Relaxed structures from a DFT study of these cases:
- P in place of one Pd atom in the top plane of the Pd(100) surface
- P in place of one Pd atom 1.9 Å below the Pd(100) surface
- P in place of one Pd atom 3.9 Å below the Pd(100) surface

They can include metastable forms, forms that only their symmetry keeps from distorting, and reference structures, such as a clean host or a free molecule. Many lattices were held, and may come from another functional. Learned potentials proposed many of the starting structures, and made any amorphous part.

A slab (1 P and 47 Pd atoms), relaxed in rev-vdW-DF2 with the first 16 atoms held:
48
Lattice="7.8173 0 0 0 7.8173 0 0 0 23.3" pbc="T T F"
Pd 0 0 5.5
Pd 3.909 0 5.5
Pd 1.954 1.954 5.5
Pd 5.863 1.954 5.5
Pd 0 3.909 5.5
Pd 3.909 3.909 5.5
Pd 1.954 5.863 5.5
Pd 5.863 5.863 5.5
Pd 1.954 0 7.454
Pd 5.863 0 7.454
Pd 0 1.954 7.454
Pd 3.909 1.954 7.454
Pd 1.954 3.909 7.454
Pd 5.863 3.909 7.454
Pd 0 5.863 7.454
Pd 3.909 5.863 7.454
Pd 3.918 0.001 9.395
Pd 7.808 0.001 9.395
Pd 1.954 1.964 9.395
Pd 5.863 1.968 9.409
Pd 3.922 3.909 9.411
Pd 7.803 3.909 9.411
Pd 5.863 5.85 9.41
Pd 1.954 5.855 9.395
Pd 1.954 0.002 11.291
Pd 5.863 0.002 11.361
Pd 3.928 1.974 11.358
Pd 7.797 1.974 11.358
Pd 1.955 3.91 11.361
Pd 3.928 5.845 11.357
Pd 7.797 5.845 11.356
Pd 5.862 3.909 11.456
Pd 0.004 0.002 13.256
Pd 3.903 0.002 13.255
Pd 1.954 1.951 13.256
Pd 1.954 5.869 13.255
Pd 5.861 1.95 13.419
Pd 0.006 3.91 13.41
Pd 3.903 3.91 13.417
Pd 5.861 5.871 13.411
P 1.95 0.001 14.834
Pd 0.25 1.703 15.345
Pd 1.953 3.909 15.281
Pd 5.871 3.918 15.292
Pd 0.249 6.113 15.343
Pd 3.65 6.122 15.347
Pd 5.863 7.815 15.282
Pd 3.646 1.693 15.35

A slab (1 P and 47 Pd atoms), relaxed in rev-vdW-DF2 with the first 16 atoms held:
48
Lattice="7.8173 0 0 0 7.8173 0 0 0 23.3" pbc="T T F"
Pd 0 0 5.5
Pd 3.909 0 5.5
Pd 1.954 1.954 5.5
Pd 5.863 1.954 5.5
Pd 0 3.909 5.5
Pd 3.909 3.909 5.5
Pd 1.954 5.863 5.5
Pd 5.863 5.863 5.5
Pd 1.954 0 7.454
Pd 5.863 0 7.454
Pd 0 1.954 7.454
Pd 3.909 1.954 7.454
Pd 1.954 3.909 7.454
Pd 5.863 3.909 7.454
Pd 0 5.863 7.454
Pd 3.909 5.863 7.454
Pd 0.003 0 9.397
Pd 3.905 0 9.397
Pd 1.954 1.954 9.394
Pd 5.863 1.955 9.402
Pd 0.003 3.907 9.404
Pd 3.905 3.908 9.404
Pd 1.954 5.863 9.399
Pd 5.863 5.861 9.41
Pd 5.863 0.004 11.341
Pd 5.863 3.902 11.348
Pd 1.954 0.006 11.361
Pd 0.016 1.945 11.361
Pd 3.892 1.945 11.361
Pd 1.954 3.895 11.363
Pd 0.02 5.87 11.356
Pd 3.888 5.87 11.356
Pd 5.863 5.874 13.244
Pd 0.025 0.003 13.341
Pd 3.883 0.003 13.341
Pd 5.863 1.94 13.279
Pd 0.009 3.901 13.299
Pd 3.899 3.901 13.299
Pd 1.954 5.891 13.338
Pd 1.954 1.906 13.397
Pd 5.862 4.005 15.231
Pd 3.925 5.848 15.213
Pd 7.8 5.848 15.213
Pd 5.863 7.714 15.246
Pd 1.954 3.979 15.337
Pd 4.128 1.948 15.351
Pd 7.597 1.949 15.352
P 1.953 1.75 15.687

A slab (1 P and 47 Pd atoms), relaxed in rev-vdW-DF2 with the first 16 atoms held:
48
Lattice="7.8173 0 0 0 7.8173 0 0 0 23.3" pbc="T T F"
Pd 0 0 5.5
Pd 3.909 0 5.5
Pd 1.954 1.954 5.5
Pd 5.863 1.954 5.5
Pd 0 3.909 5.5
Pd 3.909 3.909 5.5
Pd 1.954 5.863 5.5
Pd 5.863 5.863 5.5
Pd 1.954 0 7.454
Pd 5.863 0 7.454
Pd 0 1.954 7.454
Pd 3.909 1.954 7.454
Pd 1.954 3.909 7.454
Pd 5.863 3.909 7.454
Pd 0 5.863 7.454
Pd 3.909 5.863 7.454
Pd 0.009 0 9.387
Pd 3.9 0 9.401
Pd 1.956 1.955 9.413
Pd 5.863 1.954 9.393
Pd -0.001 3.908 9.398
Pd 3.914 3.908 9.427
Pd 1.956 5.862 9.413
Pd 5.863 5.863 9.393
Pd 5.883 0 11.319
Pd 1.914 -0.001 11.371
Pd 3.938 1.936 11.375
Pd 7.798 1.932 11.354
Pd 1.947 3.908 11.354
Pd 5.885 3.908 11.375
Pd 3.938 5.88 11.375
Pd 7.798 5.885 11.355
Pd 1.892 1.976 13.246
Pd 3.971 3.908 13.25
Pd 1.893 5.841 13.246
Pd 3.873 0 13.31
Pd 7.756 3.909 13.313
Pd 5.98 1.746 13.386
Pd 5.979 6.071 13.386
P 7.339 0 14.365
Pd 1.754 0 15.027
Pd 3.796 1.982 15.19
Pd 1.948 3.908 15.178
Pd 5.765 3.909 15.22
Pd 3.796 5.834 15.19
Pd 7.762 2.057 15.392
Pd 7.763 5.76 15.392
Pd 5.538 7.816 15.68

A slab (1 P and 47 Pd atoms), relaxed in rev-vdW-DF2 with the first 16 atoms held:
48
Lattice="7.8173 0 0 0 7.8173 0 0 0 23.3" pbc="T T F"
Pd 0 0 5.5
Pd 3.909 0 5.5
Pd 1.954 1.954 5.5
Pd 5.863 1.954 5.5
Pd 0 3.909 5.5
Pd 3.909 3.909 5.5
Pd 1.954 5.863 5.5
Pd 5.863 5.863 5.5
Pd 1.954 0 7.454
Pd 5.863 0 7.454
Pd 0 1.954 7.454
Pd 3.909 1.954 7.454
Pd 1.954 3.909 7.454
Pd 5.863 3.909 7.454
Pd 0 5.863 7.454
Pd 3.909 5.863 7.454
Pd 3.909 0.003 9.402
Pd 1.944 1.945 9.408
Pd 5.873 1.945 9.408
Pd 0 3.893 9.409
Pd 3.909 3.913 9.403
Pd 1.949 5.875 9.403
Pd 5.868 5.875 9.403
Pd 0 7.816 9.398
Pd 3.908 1.95 11.336
Pd 1.956 3.923 11.333
Pd 5.861 3.923 11.333
Pd 0 1.906 11.421
Pd 0 5.885 11.363
Pd 3.909 5.897 11.353
Pd 1.925 7.815 11.387
Pd 5.892 7.816 11.387
Pd 3.908 0.022 13.311
Pd 1.986 2.019 13.323
Pd 5.83 2.019 13.322
Pd 0 3.942 13.295
Pd 3.908 3.951 13.27
Pd 1.922 5.875 13.283
Pd 5.895 5.876 13.283
P -0.001 0.821 13.651
Pd 1.663 0.001 15.094
Pd 6.152 0.002 15.094
Pd 3.908 5.988 15.208
Pd 3.908 1.92 15.258
Pd 2.083 3.989 15.268
Pd 5.732 3.988 15.267
Pd 7.816 5.699 15.285
Pd 0 2.252 15.448

A slab (1 P and 47 Pd atoms), relaxed in rev-vdW-DF2 with the first 16 atoms held:
48
Lattice="7.8173 0 0 0 7.8173 0 0 0 23.3" pbc="T T F"
Pd 0 0 5.5
Pd 3.909 0 5.5
Pd 1.954 1.954 5.5
Pd 5.863 1.954 5.5
Pd 0 3.909 5.5
Pd 3.909 3.909 5.5
Pd 1.954 5.863 5.5
Pd 5.863 5.863 5.5
Pd 1.954 0 7.454
Pd 5.863 0 7.454
Pd 0 1.954 7.454
Pd 3.909 1.954 7.454
Pd 1.954 3.909 7.454
Pd 5.863 3.909 7.454
Pd 0 5.863 7.454
Pd 3.909 5.863 7.454
Pd 0.022 0 9.392
Pd 3.89 0 9.387
Pd 1.954 1.935 9.39
Pd 5.863 1.952 9.416
Pd 0.002 3.909 9.417
Pd 3.907 3.908 9.418
Pd 1.955 5.881 9.388
Pd 5.863 5.865 9.417
Pd 0.061 1.9 11.338
Pd 3.847 1.879 11.343
Pd 1.962 3.905 11.341
Pd 0.07 5.918 11.34
Pd 3.841 5.936 11.346
Pd 5.873 7.815 11.34
Pd 5.86 3.91 11.351
P 2.024 7.793 11.9
Pd 1.967 1.941 13.324
Pd 5.876 1.943 13.275
Pd 0.019 3.904 13.274
Pd 3.911 3.904 13.279
Pd 1.967 5.859 13.339
Pd 5.877 5.867 13.277
Pd 0.03 7.813 13.31
Pd 3.93 7.813 13.35
Pd 7.816 1.967 15.243
Pd 5.878 3.903 15.194
Pd 7.816 5.839 15.247
Pd 3.944 1.967 15.255
Pd 1.969 3.897 15.257
Pd 3.945 5.839 15.259
Pd 1.963 7.815 15.308
Pd 5.896 7.813 15.255

A slab (1 P and 47 Pd atoms), relaxed in rev-vdW-DF2 with the first 16 atoms held:
48
Lattice="7.8173 0 0 0 7.8173 0 0 0 23.3" pbc="T T F"
Pd 0 0 5.5
Pd 3.909 0 5.5
Pd 1.954 1.954 5.5
Pd 5.863 1.954 5.5
Pd 0 3.909 5.5
Pd 3.909 3.909 5.5
Pd 1.954 5.863 5.5
Pd 5.863 5.863 5.5
Pd 1.954 0 7.454
Pd 5.863 0 7.454
Pd 0 1.954 7.454
Pd 3.909 1.954 7.454
Pd 1.954 3.909 7.454
Pd 5.863 3.909 7.454
Pd 0 5.863 7.454
Pd 3.909 5.863 7.454
Pd 0.021 -0.001 9.389
Pd 3.888 0 9.389
Pd 1.955 1.935 9.39
Pd 5.863 1.952 9.417
Pd 0.002 3.908 9.418
Pd 3.907 3.909 9.419
Pd 1.954 5.88 9.387
Pd 5.863 5.864 9.416
Pd 0.063 1.888 11.341
Pd 3.847 1.887 11.341
Pd 1.955 3.903 11.342
Pd 5.863 3.91 11.35
Pd 0.072 5.927 11.344
Pd 3.837 5.93 11.344
Pd 5.864 7.812 11.339
P 1.961 7.781 11.901
Pd 1.957 1.936 13.325
Pd 5.865 1.94 13.272
Pd 0.01 3.901 13.276
Pd 3.903 3.902 13.276
Pd 1.956 5.853 13.345
Pd 5.865 5.865 13.276
Pd 0.008 7.81 13.33
Pd 3.907 7.81 13.333
Pd 3.933 1.965 15.249
Pd 7.799 1.965 15.248
Pd 5.866 3.901 15.193
Pd 1.957 3.891 15.257
Pd 3.933 5.835 15.255
Pd 7.798 5.836 15.254
Pd 1.956 7.812 15.31
Pd 5.867 7.81 15.255
